Relaxed point defects in BiIn2Te3 (Immm)

Each is one defect in a periodic cell, named by the atoms that it adds and removes. Nearby atoms may have rearranged, and its site needn't be the most stable one. Unless it was free, the lattice is the bulk crystal's, which may come from another functional.

One interstitial Be atom (BeBi12In24Te36), relaxed in r2SCAN+rVV10 with the lattice free:
73
Lattice="0 -12.6993 0.0955 -13.3406 19.0489 -0.1433 26.6811 -57.0392 -13.0902" pbc="T T T"
Te 22.252 -60.143 -13.065
Bi 17.791 -56.965 -13.063
Te 17.741 -53.793 -13.113
Bi 22.202 -50.615 -13.111
In 11.026 -34.675 -11.095
In 15.627 -47.374 -11
Te 11.087 -44.255 -10.953
Te 15.566 -44.255 -10.953
In 11.149 -41.082 -10.954
In 15.503 -41.082 -10.954
Te 11.203 -37.871 -10.989
Te 15.45 -37.871 -10.989
Te 20.035 -57.007 -10.856
In 19.978 -53.837 -10.882
Te 19.958 -50.657 -10.904
In 20.016 -47.487 -10.93
Be 13.326 -37.102 -10.043
Te 13.326 -34.958 -8.903
Te 8.876 -34.859 -8.765
In 13.326 -31.793 -8.794
In 8.849 -31.683 -8.788
Te 8.887 -28.514 -8.799
Te 17.777 -47.559 -8.669
In 17.804 -44.382 -8.693
Te 17.766 -41.214 -8.703
In 8.919 -38.031 -8.723
In 17.734 -38.031 -8.723
Te 13.326 -41.357 -8.641
In 13.326 -38.513 -8.119
Bi 2.222 -15.907 -6.655
Te 2.225 -12.719 -6.692
Bi 6.658 -28.522 -6.575
Te 6.667 -25.351 -6.582
Bi 6.654 -22.173 -6.622
Te 6.645 -19.001 -6.63
Bi 11.09 -34.956 -6.512
Te 11.087 -31.768 -6.549
Bi 11.041 -28.633 -6.481
Te 11.037 -25.422 -6.455
Bi 2.271 -22.283 -6.529
Te 2.275 -19.072 -6.503
In -0.014 -12.689 -4.493
In 4.45 -25.386 -4.394
Te 8.892 -22.2 -4.377
Te -0.014 -15.859 -4.419
Te 4.42 -15.851 -4.425
Te -0.014 -9.514 -4.432
In -4.54 -6.342 -4.394
In -0.014 -6.328 -4.363
In 8.862 -31.736 -4.346
Te 8.841 -28.568 -4.271
Te 4.471 -22.218 -4.319
In 4.512 -19.041 -4.299
In -6.75 3.215 -2.256
Te -6.73 6.394 -2.278
Te -2.243 -12.649 -2.221
Te 2.214 -12.649 -2.221
In -2.242 -9.47 -2.181
In 2.214 -9.47 -2.181
Te -2.263 -6.301 -2.18
In -6.619 -3.135 -2.209
In -2.234 -3.135 -2.236
Te -6.639 0.045 -2.231
Te 2.234 -19.001 -2.084
In 2.205 -15.834 -2.14
Bi -0.014 -12.651 -0.069
Bi -4.468 0.086 -0.081
Te -4.507 3.246 -0.069
Bi -8.901 6.436 -0.129
Te -8.862 9.596 -0.117
Te -0.014 -9.471 0.04
Bi -0.014 -6.299 0.03
Te -0.014 -3.117 -0.007
